Relaxed structures: P63/mmc C(0001) on P42/mbc SeO2(100)

8 cells of C(0001) on 1 of SeO2(100), with [11-20] along [001]; the film is strained by +3.0% and −3.1% in the plane and +0.1% along its normal. The learned potential PET-MAD placed the film on the substrate, for up to three pairs of terminations. DFT then relaxed up to 6 Å on each side of the interface, with the rest of the substrate held and the rest of the film rigid, and the same atoms of each slab alone.

The interface (64 C, 40 O and 20 Se atoms), relaxed in r2SCAN+rVV10:
124
Lattice="5.0592 0 0 0 8.2437 0 0 0 50.4" pbc="T T F"
O 5.044 2.524 7.652
Se 5.049 2.302 9.225
O 1.252 0.961 9.411
O 3.795 0.953 9.425
O 2.537 3.682 9.584
Se 2.529 5.262 9.943
Se 2.516 1.067 10.648
O 2.512 7.723 11.108
O 1.21 5.241 11.151
O 3.812 5.259 11.196
Se 5.05 6.588 11.332
O 5.055 1.466 11.996
O 0.01 6.756 12.943
Se 5.058 1.723 13.6
O 1.27 3.013 13.66
O 3.791 3.016 13.663
O 2.53 0.502 13.948
Se 2.53 7.13 14.233
Se 2.53 3.008 14.95
O 2.53 4.624 15.235
Se 0 5.824 15.538
O 1.265 7.114 15.523
O 3.794 7.114 15.523
O 0 2.704 16.15
O 0 5.539 17.155
O 1.265 1.13 17.782
O 3.794 1.13 17.782
Se 0 2.42 17.767
O 2.53 3.619 18.07
Se 2.53 5.236 18.354
Se 2.53 1.114 19.072
O 2.53 7.741 19.357
O 1.265 5.252 19.644
O 3.794 5.252 19.644
Se 0 6.542 19.66
O 0 1.418 20.272
O 0 6.826 21.277
Se 0 1.702 21.888
O 1.265 2.992 21.904
O 3.794 2.992 21.904
O 2.53 0.502 22.192
Se 2.53 7.13 22.476
Se 2.53 3.008 23.194
O 2.537 4.611 23.487
Se 5.056 5.827 23.793
O 1.266 7.119 23.762
O 3.792 7.122 23.758
O 0.028 2.68 24.498
O 5.056 5.53 25.391
Se 5.039 2.557 26.113
O 3.777 1.255 26.222
O 1.177 1.205 26.355
O 2.484 3.668 26.362
Se 2.496 5.275 26.734
Se 2.534 1.233 27.521
O 2.553 7.886 27.823
O 3.781 5.24 27.947
O 1.236 5.256 27.974
Se 5.034 6.616 27.968
O 5.036 7.061 29.493
C 0.049 1.681 32.15
C 2.579 1.679 32.146
C 1.314 2.357 32.136
C 3.842 2.358 32.135
C 1.319 3.743 32.145
C 3.849 3.744 32.144
C 0.05 0.297 32.192
C 2.578 0.294 32.19
C 0.054 4.42 32.166
C 2.584 4.419 32.16
C 0.053 5.806 32.208
C 2.585 5.805 32.201
C 1.319 6.478 32.215
C 3.849 6.481 32.215
C 1.313 7.864 32.207
C 3.844 7.866 32.21
C 1.297 0.663 35.527
C 3.828 0.661 35.526
C 1.298 2.047 35.512
C 3.829 2.046 35.511
C 0.034 2.723 35.51
C 2.564 2.721 35.509
C 0.035 4.11 35.518
C 2.561 4.106 35.516
C 1.299 4.788 35.526
C 3.826 4.78 35.526
C 1.3 6.173 35.543
C 3.828 6.165 35.542
C 0.033 6.843 35.544
C 2.566 6.847 35.543
C 0.034 8.229 35.536
C 2.562 8.232 35.535
C 0.032 0.465 38.91
C 2.562 0.465 38.91
C 0.033 1.851 38.91
C 2.562 1.851 38.91
C 1.297 2.526 38.91
C 3.827 2.526 38.91
C 1.297 3.912 38.91
C 3.827 3.912 38.91
C 0.032 4.587 38.91
C 2.562 4.587 38.91
C 0.033 5.973 38.91
C 2.562 5.973 38.91
C 1.297 6.647 38.91
C 3.827 6.647 38.91
C 1.297 8.033 38.91
C 3.827 8.033 38.91
C 0.012 0.308 42.454
C 2.542 0.308 42.454
C 1.277 0.983 42.454
C 3.806 0.983 42.454
C 1.277 2.369 42.454
C 3.807 2.369 42.454
C 0.012 3.043 42.454
C 2.542 3.043 42.454
C 0.012 4.43 42.454
C 2.542 4.43 42.454
C 1.277 5.104 42.454
C 3.806 5.104 42.454
C 1.277 6.49 42.454
C 3.807 6.49 42.454
C 0.012 7.165 42.454
C 2.542 7.165 42.454

The slab of P42/mbc SeO2(100) alone (40 O and 20 Se atoms), relaxed in r2SCAN+rVV10:
60
Lattice="5.0592 0 0 0 8.2437 0 0 0 35.84" pbc="T T F"
O 5.044 2.524 6.853
Se 5.049 2.302 8.426
O 1.252 0.961 8.612
O 3.795 0.953 8.626
O 2.537 3.682 8.784
Se 2.529 5.262 9.143
Se 2.516 1.067 9.849
O 2.512 7.723 10.309
O 1.21 5.241 10.352
O 3.812 5.259 10.397
Se 5.05 6.588 10.533
O 5.055 1.466 11.196
O 0.01 6.756 12.143
Se 5.058 1.723 12.8
O 1.27 3.013 12.861
O 3.791 3.016 12.863
O 2.53 0.502 13.149
Se 2.53 7.13 13.433
Se 2.53 3.008 14.151
O 2.53 4.624 14.436
Se 0 5.824 14.739
O 1.265 7.114 14.723
O 3.794 7.114 14.723
O 0 2.704 15.351
O 0 5.539 16.356
O 1.265 1.13 16.983
O 3.794 1.13 16.983
Se 0 2.42 16.967
O 2.53 3.619 17.271
Se 2.53 5.236 17.555
Se 2.53 1.114 18.273
O 2.53 7.741 18.557
O 1.265 5.252 18.845
O 3.794 5.252 18.845
Se 0 6.542 18.861
O 0 1.418 19.472
O 0 6.826 20.478
Se 0 1.702 21.089
O 1.265 2.992 21.105
O 3.794 2.992 21.105
O 2.53 0.502 21.393
Se 2.53 7.13 21.677
Se 2.53 3.008 22.395
O 2.531 4.609 22.687
Se 0 5.833 23.011
O 1.268 7.124 22.964
O 3.793 7.125 22.962
O 0.024 2.654 23.683
O 5.056 5.554 24.611
Se 5.045 2.486 25.293
O 3.794 1.171 25.401
O 1.189 1.13 25.5
O 2.508 3.606 25.517
Se 2.518 5.202 25.947
Se 2.533 1.165 26.679
O 2.552 7.832 27.043
O 1.255 5.117 27.186
O 3.795 5.106 27.169
Se 5.05 6.46 27.339
O 5.044 6.712 28.905

The strained slab of P63/mmc C(0001) alone (64 C atoms), relaxed in r2SCAN+rVV10:
64
Lattice="5.0592 0 0 0 8.2437 0 0 0 24" pbc="T T F"
C 0.061 0.294 6.919
C 2.591 0.291 6.908
C 0.056 1.681 6.92
C 2.587 1.678 6.909
C 1.323 2.353 6.909
C 3.85 2.355 6.91
C 1.322 3.74 6.909
C 3.85 3.741 6.909
C 0.057 4.414 6.914
C 2.585 4.416 6.912
C 0.062 5.8 6.916
C 2.592 5.801 6.913
C 1.327 6.477 6.909
C 3.857 6.476 6.91
C 1.326 7.862 6.909
C 3.856 7.861 6.911
C 0.076 0.092 10.317
C 2.605 0.088 10.319
C 1.342 0.765 10.317
C 3.869 0.763 10.317
C 3.866 2.149 10.317
C 1.339 2.151 10.318
C 0.073 2.822 10.318
C 2.603 2.827 10.316
C 0.076 4.209 10.316
C 2.607 4.213 10.319
C 1.34 4.885 10.317
C 3.872 4.888 10.318
C 1.34 6.27 10.317
C 3.871 6.272 10.318
C 0.076 6.949 10.318
C 2.605 6.945 10.316
C 0.099 0.283 13.731
C 2.628 0.283 13.731
C 0.099 1.669 13.731
C 2.628 1.669 13.731
C 1.363 2.344 13.731
C 3.893 2.344 13.731
C 1.364 3.73 13.731
C 3.893 3.73 13.731
C 0.099 4.405 13.731
C 2.628 4.405 13.731
C 0.099 5.79 13.731
C 2.628 5.79 13.731
C 1.363 6.466 13.731
C 3.893 6.466 13.731
C 1.364 7.851 13.731
C 3.893 7.851 13.731
C 0.079 0.126 17.275
C 2.608 0.126 17.275
C 1.343 0.801 17.275
C 3.873 0.801 17.275
C 1.343 2.187 17.275
C 3.873 2.187 17.275
C 0.078 2.861 17.275
C 2.608 2.861 17.275
C 0.079 4.248 17.275
C 2.608 4.248 17.275
C 1.343 4.922 17.275
C 3.873 4.922 17.275
C 1.343 6.309 17.275
C 3.873 6.309 17.275
C 0.078 6.983 17.275
C 2.608 6.983 17.275
